Relaxed crystal structures

Sr(ClO3)2 (P21), relaxed in r2SCAN:
{"group": "P2_1", "cell": {"a": 5.258, "b": 6.908, "c": 8.35, "beta": 72.07}, "sites": [["Sr", "2a", 0.6005, 0.25, 0.7939], ["Cl", "2a", 0.9643, 0.0364, 0.0735], ["Cl", "2a", 0.2614, 0.1909, 0.4708], ["O", "2a", 0.7864, 0.0002, 0.967], ["O", "2a", 0.9012, -0.1254, 0.1985], ["O", "2a", 0.247, -0.0008, -0.0309], ["O", "2a", 0.3506, 0.1004, 0.2997], ["O", "2a", 0.4314, 0.1044, 0.5655], ["O", "2a", -0.0166, 0.1213, 0.5521]]}

Sr(BrO3)2 (P21), relaxed in r2SCAN:
{"group": "P2_1", "cell": {"a": 5.446, "b": 6.599, "c": 8.858, "beta": 72.59}, "sites": [["Sr", "2a", 0.597, 0.25, 0.7985], ["Br", "2a", 0.9526, 0.0754, 0.0965], ["Br", "2a", 0.2491, 0.1972, 0.4952], ["O", "2a", 0.7649, 0.0225, 0.9843], ["O", "2a", 0.8908, 0.8768, 0.2164], ["O", "2a", 0.2508, 0.021, 0.9874], ["O", "2a", 0.3439, 0.1041, 0.3117], ["O", "2a", 0.432, 0.0772, 0.5865], ["O", "2a", 0.9582, 0.0985, 0.5726]]}

SrB2O4 (P21/c), relaxed in r2SCAN:
{"group": "P2_1/c", "cell": {"a": 6.304, "b": 4.326, "c": 6.559, "beta": 106.19}, "sites": [["Sr", "2a", 0, 0, 0], ["B", "4e", 0.3882, 0.5774, 0.2345], ["O", "4e", 0.1815, 0.483, 0.2027], ["O", "4e", 0.4216, 0.8973, 0.2197]]}

SrB2O4 (Pbca), relaxed in r2SCAN:
{"group": "Pbca", "cell": {"a": 12.039, "b": 4.343, "c": 6.576}, "sites": [["Sr", "4a", 0, 0, 0], ["B", "8c", 0.1943, 0.5735, 0.1231], ["O", "8c", 0.091, 0.48, 0.1553], ["O", "8c", 0.2113, 0.8927, 0.1019]]}

SrS2O6 (R-3), relaxed in r2SCAN:
{"group": "R-3", "cell": {"a": 7.046, "c": 8.451}, "sites": [["Sr", "3a", 0, 0, 0], ["S", "6c", 0, 0, 0.3725], ["O", "18f", 0.2235, 0.1547, 0.324]]}
